Relaxed structures from a DFT study of C on N's site next to a vacancy of B in BN (F-43m)

They can include metastable forms and reference structures, such as a clean host or a free molecule. Learned potentials proposed many of the starting structures, and made any amorphous part.

A periodic cell (B127CN127, charge -1, net moment 1 μB), relaxed in DD-r2SCAN (22.4% exact exchange):
255
Lattice="-7.1836 7.1836 7.1836 7.1836 -7.1836 7.1836 7.1836 7.1836 -7.1836" pbc="T T T"
B 7.18 5.385 -5.386
B 5.386 7.184 -5.386
N 8.08 4.512 -4.468
N 6.283 6.29 -4.487
N 4.489 8.084 -4.489
B 3.597 3.596 -3.59
B 5.382 5.388 -3.586
B 8.971 5.394 -3.585
B 7.181 7.184 -3.59
N 4.484 2.701 -2.685
N 8.082 2.697 -2.687
N 6.281 4.513 -2.67
N 4.485 6.292 -2.689
B 3.597 1.803 -1.801
B 10.778 1.796 -1.789
B 1.795 3.593 -1.796
B 5.385 3.598 -1.798
B 8.974 3.592 -1.796
B 3.588 5.389 -1.794
B 7.177 5.394 -1.79
B 5.385 7.185 -1.793
B 3.588 8.977 -1.797
N 0.899 0.899 -0.9
N 4.491 0.9 -0.9
N 8.082 0.896 -0.895
N 11.675 0.898 -0.895
N 2.692 2.695 -0.896
N 6.286 2.695 -0.897
N 9.877 2.693 -0.895
N 4.486 4.493 -0.892
N 8.079 4.492 -0.895
N 2.692 6.282 -0.899
N 6.284 6.293 -0.89
N 4.487 8.082 -0.896
N 2.691 9.879 -0.901
B 0 0 -0.001
B 3.593 0.002 -0.004
B 7.184 -0.001 0
B 10.775 0 0.004
B 1.796 1.798 -0.001
B 5.389 1.797 -0.003
B 8.978 1.796 0.001
B -0.001 3.594 0
B 3.59 3.593 0
B 7.183 3.592 -0.002
B 1.79 5.388 0
B 5.387 5.388 0.002
B 3.592 7.176 0.001
B 1.782 8.922 -0.005
B 5.383 8.98 0.002
B 3.585 10.774 0.002
B 1.792 12.573 -0.001
C 0.967 9.964 0.812
N 0.897 -0.895 0.896
N 4.488 -0.898 0.897
N 8.081 -0.899 0.899
N 11.668 -0.891 0.9
N -0.898 0.899 0.898
N 2.694 0.899 0.896
N 6.285 0.897 0.898
N 9.876 0.9 0.9
N 0.897 2.694 0.898
N 4.49 2.694 0.898
N 8.081 2.694 0.898
N -0.898 4.489 0.897
N 2.693 4.487 0.899
N 6.286 4.49 0.899
N 9.875 4.489 0.897
N 0.898 6.279 0.895
N 4.492 6.281 0.9
N 2.702 8.061 0.897
N 4.483 9.876 0.899
B 3.588 -1.795 1.799
B 10.775 -1.796 1.803
B 1.794 0 1.795
B 5.387 0 1.795
B 8.978 0.001 1.798
B -0.001 1.796 1.796
B 3.591 1.795 1.795
B 7.183 1.796 1.796
B 10.775 1.797 1.797
B -1.795 3.596 1.795
B 1.795 3.591 1.796
B 5.389 3.59 1.795
B 8.98 3.593 1.794
B 0.001 5.394 1.794
B 3.594 5.381 1.796
B 7.185 5.389 1.795
B -1.755 7.221 1.763
B 1.796 7.173 1.781
B 5.386 7.183 1.797
B 3.582 8.977 1.799
B -1.767 10.759 1.82
B 1.782 10.78 1.854
N 11.66 -2.678 2.7
N 2.692 -0.895 2.694
N 6.283 -0.9 2.692
N 9.872 -0.894 2.695
N 0.896 0.899 2.693
N 4.489 0.897 2.692
N 8.079 0.899 2.693
N -0.898 2.694 2.695
N 2.692 2.693 2.693
N 6.286 2.694 2.693
N 9.877 2.696 2.693
N -2.692 4.492 2.692
N 0.899 4.487 2.696
N 4.491 4.487 2.694
N 8.083 4.492 2.693
N -0.891 6.29 2.69
N 2.702 6.273 2.699
N 6.286 6.287 2.694
N -2.677 8.093 2.683
N 4.487 8.08 2.696
N 2.702 9.878 2.715
N -0.918 9.957 2.747
N 0.999 7.991 2.785
B 3.592 -3.593 3.6
B 5.385 -1.798 3.59
B 8.977 -1.797 3.591
B 3.589 -0.001 3.591
B 7.181 -0.001 3.592
B 10.772 0.001 3.593
B -1.797 1.797 3.592
B 1.794 1.794 3.592
B 5.386 1.794 3.592
B 8.978 1.798 3.592
B -3.591 3.596 3.59
B 0 3.592 3.593
B 3.591 3.588 3.592
B 7.184 3.593 3.592
B -1.791 5.397 3.584
B 1.797 5.381 3.596
B 5.388 5.386 3.592
B -3.574 7.197 3.579
B -0.01 7.186 3.59
B 3.593 7.18 3.596
B -1.755 9.012 3.554
B 1.796 8.995 3.603
B 5.386 8.979 3.592
B -0.026 10.775 3.583
N 4.492 -4.492 4.494
N 2.692 -2.693 4.493
N 6.284 -2.702 4.483
N 9.873 -2.692 4.492
N 0.895 -0.89 4.497
N 4.485 -0.902 4.483
N 8.078 -0.904 4.482
N -0.9 0.9 4.492
N 2.689 0.897 4.486
N 6.283 0.896 4.486
N 9.876 0.898 4.487
N -2.696 2.695 4.49
N 0.897 2.693 4.491
N 4.484 2.692 4.483
N 8.081 2.696 4.488
N -4.489 4.493 4.488
N -0.898 4.49 4.49
N 2.695 4.486 4.493
N 6.284 4.492 4.486
N -2.689 6.29 4.486
N 0.902 6.276 4.5
N 4.491 6.284 4.492
N -4.485 8.085 4.486
N -0.891 8.086 4.486
N 2.702 8.077 4.503
B 7.185 -5.387 5.387
B 5.387 -3.593 5.388
B 3.588 -1.797 5.387
B 7.177 -1.802 5.382
B 1.793 0.001 5.389
B 5.382 -0.006 5.387
B 8.971 -0.007 5.382
B -0.001 1.796 5.39
B 3.591 1.789 5.388
B 7.18 1.794 5.391
B -1.797 3.593 5.387
B 1.799 3.588 5.392
B 5.382 3.585 5.385
B 8.975 3.593 5.386
B -3.59 5.392 5.383
B -0.001 5.385 5.391
B 3.593 5.383 5.392
B 7.18 5.392 5.384
B -5.383 7.188 5.382
B -1.791 7.192 5.379
B 1.797 7.18 5.395
B 5.388 7.184 5.389
B 0.001 8.981 5.382
N 6.286 -4.49 6.286
N 4.486 -2.699 6.283
N 8.079 -2.697 6.284
N 2.689 -0.9 6.284
N 6.281 -0.921 6.262
N 0.897 0.9 6.288
N 4.477 0.892 6.27
N 8.08 0.876 6.263
N -0.901 2.694 6.287
N 2.695 2.692 6.288
N 6.268 2.695 6.266
N -2.696 4.49 6.285
N 0.898 4.487 6.289
N 4.488 4.49 6.286
N 8.08 4.499 6.277
N -4.489 6.288 6.283
N -0.898 6.286 6.286
N 2.695 6.283 6.29
N 6.284 6.29 6.284
B 5.389 -5.387 7.185
B 3.59 -3.591 7.183
B 1.795 -1.796 7.182
B 5.385 -1.794 7.178
B -0.001 0.003 7.186
B 3.597 -0.002 7.18
B 7.158 0.009 7.185
B 1.801 1.795 7.186
B 5.417 1.772 7.201
B 0 3.59 7.186
B 3.604 3.583 7.193
B 7.126 3.599 7.177
B -1.797 5.389 7.182
B 1.799 5.383 7.188
B 5.382 5.391 7.191
N 6.266 0.845 8.003
N 4.49 -4.489 8.082
N 0.898 -0.896 8.082
N 4.484 -0.906 8.075
N -0.9 0.9 8.084
N 2.696 0.898 8.08
N 0.898 2.693 8.083
N 4.5 2.69 8.085
N -4.492 4.493 8.081
N -0.901 4.489 8.081
N 2.695 4.488 8.084
N 6.268 4.51 8.08
B 3.597 -1.79 8.972
B 1.802 0.003 8.977
B 0 1.796 8.98
B 3.611 1.799 8.977
B -1.8 3.591 8.98
B 1.801 3.59 8.981
B -0.001 5.386 8.98
N 2.699 -0.894 9.874
N 0.899 0.9 9.876
N -0.9 2.692 9.876
N 2.696 2.695 9.877
N -2.696 4.488 9.877
N 0.897 4.487 9.876
B 1.8 -1.79 10.772
B 0.002 0.003 10.773
B 1.802 1.799 10.772
B -0.001 3.589 10.773
N 0.899 -0.894 11.67
N -0.898 0.899 11.673
N 0.898 2.693 11.672

A periodic cell (B127CN127, charge -2), relaxed in DD-r2SCAN (22.4% exact exchange):
255
Lattice="-7.1836 7.1836 7.1836 7.1836 -7.1836 7.1836 7.1836 7.1836 -7.1836" pbc="T T T"
B 5.387 7.181 -5.385
N 8.1 4.508 -4.49
N 6.283 6.286 -4.488
N 4.487 8.082 -4.487
B 5.388 5.385 -3.592
B 3.586 7.187 -3.585
B 7.18 7.181 -3.592
N 4.486 2.695 -2.691
N 8.1 2.693 -2.675
N 2.691 4.493 -2.69
N 6.283 4.492 -2.691
N 9.876 4.487 -2.696
N 4.485 6.288 -2.69
N 8.078 6.287 -2.695
N 2.689 8.085 -2.689
N 6.282 8.082 -2.692
B 3.592 1.795 -1.797
B 1.791 3.598 -1.791
B 5.388 3.591 -1.798
B 8.983 3.582 -1.796
B 3.583 5.395 -1.788
B 7.183 5.387 -1.797
B 1.779 7.2 -1.774
B 5.38 7.187 -1.791
B 3.585 8.99 -1.79
B 1.8 10.782 -1.793
N 0.898 0.901 -0.898
N 4.49 0.9 -0.897
N 8.084 0.895 -0.894
N 11.681 0.896 -0.889
N 2.691 2.697 -0.896
N 6.283 2.695 -0.897
N 9.881 2.69 -0.892
N 0.893 4.494 -0.894
N 4.485 4.493 -0.895
N 8.078 4.489 -0.897
N 2.685 6.294 -0.889
N 6.281 6.287 -0.896
N 0.884 8.094 -0.885
N 4.484 8.085 -0.894
N 2.705 9.888 -0.91
B 3.595 0.003 -0.003
B 10.778 -0.003 0.004
B 1.794 1.799 0.001
B 5.387 1.798 -0.002
B 8.979 1.793 -0.002
B 3.586 3.598 0.004
B 7.18 3.591 -0.002
B 10.773 3.588 -0.002
B 1.779 5.409 0.016
B 5.38 5.393 0.004
B 8.975 5.384 -0.003
B -0.04 7.23 0.047
B 3.57 7.2 0.016
B 7.18 7.184 0.001
B 1.749 9.019 0.047
B 5.38 8.983 0.003
B 0.03 10.76 0.019
N 0.947 9.974 0.849
N 0.9 -0.895 0.895
N 4.497 -0.89 0.896
N 8.082 -0.899 0.901
N 11.673 -0.897 0.9
N -0.897 0.898 0.901
N 2.693 0.901 0.897
N 6.286 0.9 0.898
N 9.877 0.897 0.901
N 0.896 2.695 0.899
N 4.488 2.696 0.899
N 8.078 2.692 0.898
N 11.673 2.692 0.9
N 2.689 4.494 0.902
N 6.282 4.491 0.899
N 9.868 4.481 0.896
N 0.884 6.298 0.911
N 4.484 6.289 0.902
N 8.078 6.285 0.897
N 2.681 8.094 0.911
N 6.283 8.082 0.899
B 7.182 -1.796 1.798
B 10.775 -1.797 1.796
B 1.795 -0.002 1.793
B 5.389 0.002 1.795
B 8.978 0.001 1.799
B -0.001 1.797 1.796
B 3.59 1.797 1.797
B 7.182 1.796 1.797
B 10.774 1.797 1.798
B -1.796 3.597 1.794
B 1.793 3.598 1.8
B 5.386 3.592 1.8
B 8.976 3.59 1.795
B -0.004 5.406 1.799
B 3.585 5.393 1.807
B 7.181 5.388 1.797
B 1.749 7.23 1.836
B 5.38 7.186 1.8
B 3.572 8.982 1.799
B 1.776 10.76 1.765
B 0.002 12.562 1.793
N 8.08 -2.693 2.697
N 11.67 -2.691 2.695
N 2.697 -0.892 2.69
N 6.284 -0.898 2.694
N 9.875 -0.897 2.697
N 0.895 0.898 2.692
N 4.489 0.899 2.693
N 8.08 0.898 2.695
N -0.898 2.694 2.693
N 2.693 2.693 2.695
N 6.286 2.693 2.694
N 9.876 2.694 2.694
N 0.898 4.489 2.697
N 4.493 4.486 2.697
N 8.079 4.489 2.693
N -0.897 6.286 2.692
N 2.705 6.273 2.705
N 6.285 6.286 2.695
N 4.489 8.08 2.697
N 2.693 9.875 2.692
N 0.947 8.032 2.791
C -0.969 9.947 2.764
B 7.179 -3.592 3.592
B 1.799 -1.797 3.582
B 5.382 -1.8 3.589
B 8.975 -1.791 3.599
B 3.589 -0.002 3.588
B 7.179 0.002 3.599
B -1.797 1.799 3.592
B 1.792 1.794 3.59
B 5.388 1.794 3.597
B 8.976 1.799 3.599
B -3.589 3.597 3.589
B 0.001 3.597 3.591
B 3.595 3.589 3.597
B 7.185 3.59 3.597
B -1.786 5.399 3.582
B 1.8 5.39 3.599
B 5.39 5.384 3.597
B 0.03 7.203 3.577
B 3.588 7.179 3.599
B -1.79 8.919 3.585
B 1.776 8.948 3.577
B 5.382 8.977 3.591
B -3.59 10.774 3.591
B 0.059 10.768 3.585
B 3.579 10.765 3.582
N 8.08 -4.488 4.491
N 6.282 -2.698 4.486
N 4.483 -0.903 4.482
N 8.077 -0.894 4.494
N 2.685 0.896 4.482
N 6.282 0.896 4.489
N -2.691 2.696 4.486
N 0.895 2.692 4.489
N 4.489 2.69 4.49
N 8.082 2.696 4.489
N -0.895 4.489 4.49
N 2.698 4.482 4.496
N 6.288 4.489 4.49
N -2.692 6.286 4.488
N 0.905 6.261 4.516
N 4.497 6.28 4.496
N -0.898 8.062 4.509
N 2.718 8.074 4.516
N 4.489 9.874 4.49
B 7.182 -5.386 5.388
B 5.382 -3.595 5.384
B 3.586 -1.802 5.382
B 7.172 -1.791 5.394
B 1.792 -0.003 5.384
B 5.38 -0.005 5.391
B -0.003 1.797 5.388
B 3.588 1.786 5.384
B 7.18 1.799 5.407
B -1.794 3.597 5.384
B 1.797 3.588 5.39
B 5.397 3.581 5.399
B -3.587 5.392 5.382
B 0.009 5.384 5.391
B 3.597 5.381 5.392
B 7.192 5.39 5.384
B -5.385 7.187 5.384
B -1.787 7.179 5.387
B 1.803 7.176 5.388
B 5.391 7.182 5.39
B 0.002 8.977 5.379
B 3.595 8.97 5.391
N 6.284 -4.49 6.286
N 4.483 -2.702 6.281
N 2.683 -0.904 6.28
N 6.274 -0.911 6.274
N 0.894 0.897 6.286
N 4.463 0.89 6.261
N -0.899 2.694 6.286
N 2.687 2.69 6.282
N 6.287 2.692 6.286
N -2.687 4.495 6.281
N 0.899 4.481 6.294
N 4.491 4.487 6.286
N 8.088 4.515 6.261
N -4.484 6.295 6.28
N -0.895 6.281 6.292
N 2.699 6.279 6.295
N 6.289 6.292 6.282
B 5.389 -5.389 7.186
B 7.179 -3.585 7.186
B 5.38 -1.793 7.179
B 3.591 -0.008 7.176
B 1.797 1.793 7.184
B 5.402 1.764 7.203
B -3.595 3.599 7.179
B 0 3.59 7.186
B 3.592 3.582 7.18
B -5.381 5.387 7.176
B -1.793 5.389 7.182
B 1.798 5.384 7.187
B 5.396 5.387 7.18
B -7.182 7.182 7.184
B 0.002 7.183 7.182
N 6.188 0.848 8.032
N 6.282 -2.695 8.081
N 4.463 -0.923 8.074
N 2.689 0.895 8.079
N -2.694 2.696 8.081
N 0.897 2.692 8.084
N 4.47 2.693 8.062
N -4.466 4.515 8.074
N -0.898 4.489 8.083
N 2.692 4.489 8.084
N 6.285 4.508 8.062
B 5.402 0.019 8.949
B 5.394 3.585 8.92
B 3.588 -1.8 8.97
B 1.797 0 8.977
B -0.002 1.796 8.98
B 3.6 1.793 8.977
B -1.802 3.59 8.978
B 1.797 3.591 8.982
B -3.589 5.39 8.97
N 4.489 -2.695 9.874
N 2.687 -0.903 9.874
N 0.897 0.9 9.876
N 4.47 0.878 9.877
N -0.899 2.693 9.877
N 2.692 2.695 9.879
N -2.694 4.489 9.874
B 1.797 -1.794 10.772
B 0 0.002 10.774
B 3.592 -0.004 10.766
B 1.797 1.798 10.775
N 2.698 -2.688 11.666
N 0.899 -0.89 11.666
N -0.898 0.899 11.673
N 2.692 0.9 11.673

A periodic cell (B127CN127, net moment 2 μB), relaxed in r2SCAN:
255
Lattice="-7.2192 7.2192 7.2192 7.2192 -7.2192 7.2192 7.2192 7.2192 -7.2192" pbc="T T T"
B 7.217 5.416 -5.413
B 5.413 7.22 -5.414
N 8.119 4.514 -4.51
N 6.315 6.318 -4.511
N 4.511 8.122 -4.511
B 7.216 3.613 -3.607
B 5.413 5.415 -3.61
B 3.608 7.219 -3.609
N 4.509 2.707 -2.707
N 8.116 2.717 -2.696
N 6.314 4.514 -2.706
N 4.511 6.315 -2.709
N 2.705 8.121 -2.705
B 3.608 1.804 -1.804
B 7.217 1.807 -1.802
B 10.828 1.806 -1.803
B 5.413 3.608 -1.804
B 9.024 3.614 -1.8
B 3.607 5.406 -1.811
B 7.219 5.415 -1.804
B 5.416 7.213 -1.807
B 3.607 9.023 -1.805
N 0.903 0.902 -0.9
N 4.511 0.902 -0.902
N 8.121 0.903 -0.903
N 11.731 0.903 -0.901
N 2.706 2.706 -0.903
N 6.315 2.707 -0.9
N 9.926 2.708 -0.901
N 4.513 4.507 -0.904
N 8.121 4.514 -0.899
N 2.707 6.297 -0.917
N 6.317 6.315 -0.902
N 4.516 8.124 -0.907
N 2.708 9.932 -0.907
B 0 0 0.002
B 3.608 -0.001 0.001
B 7.219 0 -0.001
B 10.827 0.001 0
B 1.804 1.805 0.001
B 5.413 1.804 0.001
B 9.024 1.804 0
B 12.632 1.805 0.001
B 3.609 3.609 0
B 7.221 3.608 0.002
B 10.827 3.609 0.001
B 1.811 5.416 -0.001
B 5.42 5.406 0.002
B 0.001 7.226 -0.001
B 3.61 7.166 -0.001
B 7.217 7.219 0.001
B 1.751 9.025 -0.001
B 1.803 12.633 0.001
N 0.836 6.252 0.819
C 2.799 8.215 0.81
N 0.902 -0.903 0.904
N 4.511 -0.903 0.902
N 8.121 -0.902 0.902
N 11.728 -0.901 0.903
N -0.903 0.903 0.904
N 2.706 0.902 0.903
N 6.316 0.902 0.902
N 9.925 0.902 0.903
N 0.902 2.708 0.903
N 4.511 2.706 0.902
N 8.122 2.706 0.903
N 11.73 2.707 0.903
N 2.707 4.512 0.901
N 6.321 4.506 0.903
N 4.526 6.297 0.902
N 6.314 8.121 0.904
N 0.881 9.942 0.902
N 2.705 11.73 0.904
B 3.608 -1.805 1.806
B 7.219 -1.804 1.805
B 10.826 -1.804 1.805
B 1.804 0 1.805
B 5.413 0 1.804
B 9.023 0 1.805
B 0 1.806 1.805
B 3.608 1.805 1.805
B 7.219 1.803 1.805
B 10.827 1.805 1.806
B -1.806 3.609 1.806
B 1.805 3.613 1.804
B 5.417 3.605 1.804
B 9.024 3.609 1.806
B 0.011 5.427 1.805
B 3.61 5.416 1.798
B 7.219 5.413 1.806
B -1.802 7.221 1.804
B 5.412 7.217 1.808
B 0.001 9.026 1.798
B 1.801 10.828 1.808
B 3.61 9.025 1.858
N 4.511 -2.705 2.71
N 8.12 -2.708 2.707
N 11.728 -2.706 2.707
N 2.705 -0.903 2.707
N 6.315 -0.903 2.707
N 9.925 -0.902 2.708
N 0.901 0.903 2.708
N 4.509 0.902 2.706
N 8.121 0.902 2.708
N -0.902 2.709 2.708
N 2.706 2.708 2.707
N 6.317 2.705 2.707
N 9.926 2.707 2.708
N -2.707 4.513 2.708
N 0.905 4.518 2.704
N 4.52 4.502 2.712
N 8.121 4.512 2.708
N -0.898 6.321 2.704
N 6.317 6.315 2.709
N -2.708 8.122 2.707
N 4.526 8.123 2.728
N -0.914 9.936 2.712
N 2.707 9.942 2.728
N 2.79 6.251 2.773
N 0.836 8.206 2.773
B 3.607 -3.603 3.619
B 7.219 -3.61 3.61
B 1.803 -1.804 3.611
B 5.413 -1.804 3.61
B 9.022 -1.806 3.609
B -0.001 0 3.609
B 3.607 0 3.609
B 7.217 -0.001 3.609
B -1.805 1.805 3.61
B 1.804 1.806 3.609
B 5.411 1.803 3.608
B 9.023 1.804 3.611
B -3.61 3.61 3.61
B 0.001 3.613 3.608
B 3.61 3.607 3.611
B 7.218 3.609 3.609
B -1.802 5.417 3.608
B 1.804 5.427 3.598
B 5.416 5.412 3.612
B -3.61 7.219 3.609
B 0.011 7.219 3.598
B 3.61 7.226 3.608
B -1.808 9.026 3.611
B 1.811 9.026 3.608
N 4.513 -4.51 4.517
N 2.706 -2.702 4.518
N 6.314 -2.708 4.511
N 9.925 -2.713 4.507
N 0.901 -0.901 4.513
N 4.508 -0.902 4.511
N 8.119 -0.904 4.511
N -0.903 0.903 4.512
N 2.705 0.903 4.512
N 6.31 0.902 4.507
N -2.708 2.708 4.512
N 0.901 2.709 4.511
N 4.51 2.706 4.513
N 8.118 2.708 4.511
N -4.513 4.512 4.512
N -0.902 4.514 4.511
N 2.71 4.507 4.517
N 6.317 4.511 4.514
N -2.707 6.317 4.511
N 0.905 6.321 4.507
N 4.52 6.313 4.523
N -4.513 8.121 4.512
N -0.908 8.125 4.517
N 2.707 8.123 4.513
B 7.221 -5.416 5.417
B 5.413 -3.61 5.416
B 9.024 -3.614 5.411
B 3.607 -1.802 5.417
B 7.216 -1.807 5.412
B 1.803 0.001 5.415
B 5.409 0.001 5.411
B 9.021 -0.002 5.416
B -0.001 1.805 5.414
B 3.608 1.805 5.415
B 7.209 1.804 5.408
B -1.805 3.61 5.414
B 1.803 3.609 5.415
B 5.412 3.609 5.415
B 9.017 3.612 5.412
B -3.61 5.415 5.414
B 0.001 5.417 5.411
B 3.61 5.414 5.417
B 7.218 5.415 5.416
B -5.415 7.219 5.415
B -1.806 7.218 5.415
B 1.805 7.221 5.411
B 5.417 7.221 5.42
N 6.315 -4.514 6.318
N 4.509 -2.707 6.318
N 8.116 -2.718 6.308
N 2.706 -0.901 6.319
N 6.305 -0.906 6.308
N 0.901 0.903 6.317
N 4.509 0.903 6.317
N 8.1 0.904 6.302
N -0.903 2.708 6.317
N 2.705 2.707 6.318
N 6.311 2.709 6.315
N -2.708 4.512 6.317
N 0.901 4.513 6.316
N 4.51 4.512 6.319
N 8.118 4.514 6.317
N -4.513 6.316 6.317
N -0.902 6.317 6.316
N 2.706 6.317 6.316
N 6.317 6.317 6.32
B 7.217 -3.612 7.218
B 1.804 -1.804 7.221
B 5.411 -1.806 7.218
B 3.609 0.001 7.22
B -1.805 1.804 7.221
B 1.803 1.805 7.22
B 5.412 1.806 7.219
B -3.612 3.611 7.221
B -0.001 3.61 7.219
B 3.608 3.609 7.22
B 7.209 3.616 7.221
B -1.805 5.415 7.219
B 1.804 5.415 7.218
B 5.411 5.417 7.221
N 2.707 -2.707 8.123
N 6.311 -2.712 8.118
N 0.901 -0.902 8.123
N 4.512 -0.902 8.122
N 2.706 0.902 8.122
N 6.315 0.904 8.121
N -2.703 2.713 8.12
N 0.901 2.707 8.121
N 4.509 2.708 8.122
N -0.903 4.512 8.122
N 2.705 4.512 8.122
N 6.31 4.518 8.122
B 3.61 -1.804 9.024
B 1.804 0 9.024
B -0.002 1.804 9.025
B 3.609 1.804 9.024
B -1.803 3.612 9.031
B 1.803 3.609 9.024
B 5.409 3.614 9.023
N 2.707 -0.902 9.927
N 0.901 0.902 9.927
N -0.902 2.708 9.929
N 2.706 2.706 9.925
B 1.804 -1.804 10.829
B 0 -0.001 10.831
B -1.799 1.804 10.838
B 1.804 1.803 10.828
B 3.607 3.608 10.827
N 0.902 -0.903 11.732
N -0.898 0.902 11.737
N 0.902 2.705 11.73
